Relaxed surfaces of SnSBa3 (Pnma)

Miller indices refer to the conventional cell with roughly a = 8.8 Å, b = 11.8 Å, c = 8.0 Å. A slab's termination, or an adsorbate's site, needn't be the most stable one. Unless it was free, the lattice is the bulk crystal's, which may come from another functional.

A (100) slab (24 Ba, 8 S and 8 Sn atoms), relaxed in r2SCAN+rVV10:
40
Lattice="8.0871 0 0 0 11.7746 0 0 0 32.1792" pbc="T T F"
Ba 6.947 6.011 8.347
Ba 6.947 11.651 8.347
Ba 3.18 8.831 9.284
S 4.134 5.994 9.447
S 4.134 11.668 9.447
Ba 4.33 2.944 9.823
Sn 7.777 2.944 9.888
Sn 7.888 8.831 10.201
Ba 1.67 0.553 11.396
Ba 1.67 5.334 11.396
Ba 5.586 6.493 12.233
Ba 5.586 11.169 12.233
Sn 3.753 2.944 13.315
Ba 0.86 8.831 13.625
S 0.004 5.915 13.943
S 0.004 11.747 13.943
Ba 7.236 2.944 14.009
Sn 4.224 8.831 14.537
Ba 2.473 0.682 15.644
Ba 2.473 5.205 15.644
Ba 6.516 6.569 16.535
Ba 6.516 11.092 16.535
Sn 0.18 2.944 17.643
S 4.048 0.028 18.236
S 4.048 5.859 18.236
Ba 3.192 8.831 18.17
Ba 4.903 2.944 18.554
Sn 7.797 8.831 18.864
Ba 1.543 0.606 19.946
Ba 1.543 5.282 19.946
Ba 5.714 6.44 20.784
Ba 5.714 11.221 20.784
Sn 3.844 2.944 21.979
Sn 3.733 8.831 22.291
Ba 0.286 8.831 22.356
S 0.09 0.107 22.732
S 0.09 5.78 22.732
Ba 7.223 2.944 22.895
Ba 2.903 0.124 23.832
Ba 2.903 5.763 23.832

A (201) slab (36 Ba, 12 S and 12 Sn atoms), relaxed in r2SCAN+rVV10 with the first 20 atoms held:
60
Lattice="11.7746 0 0 0 18.3594 0 0 0 26.9235" pbc="T T F"
Ba 8.831 11.259 11.727
S 0 12.194 11.839
S 5.887 12.194 11.839
Ba 2.944 13.129 11.952
Sn 2.944 2.536 12.308
Ba 2.944 5.966 13.035
Ba 0.679 17.888 12.997
Ba 5.209 17.888 12.997
Sn 8.831 15.883 13.095
Ba 0.679 9.591 13.471
Ba 5.209 9.591 13.471
S 0 6.576 13.752
S 5.887 6.576 13.752
Ba 6.566 3.562 14.034
Ba 11.096 3.562 14.034
Sn 2.944 15.629 14.41
Ba 8.831 7.187 14.47
Ba 6.566 13.624 14.508
Ba 11.096 13.624 14.508
Sn 8.831 10.617 15.197
Ba 8.831 5.331 7.911
S 0.159 5.033 8.101
S 5.729 5.033 8.101
Ba 2.944 6.17 8.115
Sn 2.944 13.789 8.723
Ba 2.944 17.212 8.955
Ba 0.66 10.72 9.144
Ba 5.227 10.72 9.144
Sn 8.831 8.779 9.492
Ba 0.356 2.576 9.838
Ba 5.531 2.576 9.838
S 0.043 17.798 9.855
S 5.844 17.798 9.855
Ba 6.247 14.778 10.121
Ba 11.415 14.778 10.121
Ba 8.831 0.001 10.581
Ba 6.411 6.627 10.679
Ba 11.25 6.627 10.679
Sn 2.944 8.585 10.669
Sn 8.831 3.515 11.201
Ba 8.831 0.201 15.336
Ba 2.944 1.645 15.568
S 5.904 0.918 15.668
S 11.758 0.918 15.668
Sn 2.944 9.646 16.264
Sn 8.831 4.516 16.708
Ba 0.673 6.483 16.85
Ba 5.214 6.483 16.85
Ba 2.944 13.165 16.866
Ba 0.312 16.735 17.347
Ba 5.575 16.735 17.347
Ba 6.295 10.653 17.58
Ba 11.367 10.653 17.58
S 5.941 13.651 17.648
S 11.721 13.651 17.648
Sn 2.944 4.146 17.745
Ba 6.538 2.452 18.295
Ba 11.124 2.452 18.295
Ba 8.831 14.311 18.576
Sn 8.831 17.698 18.611
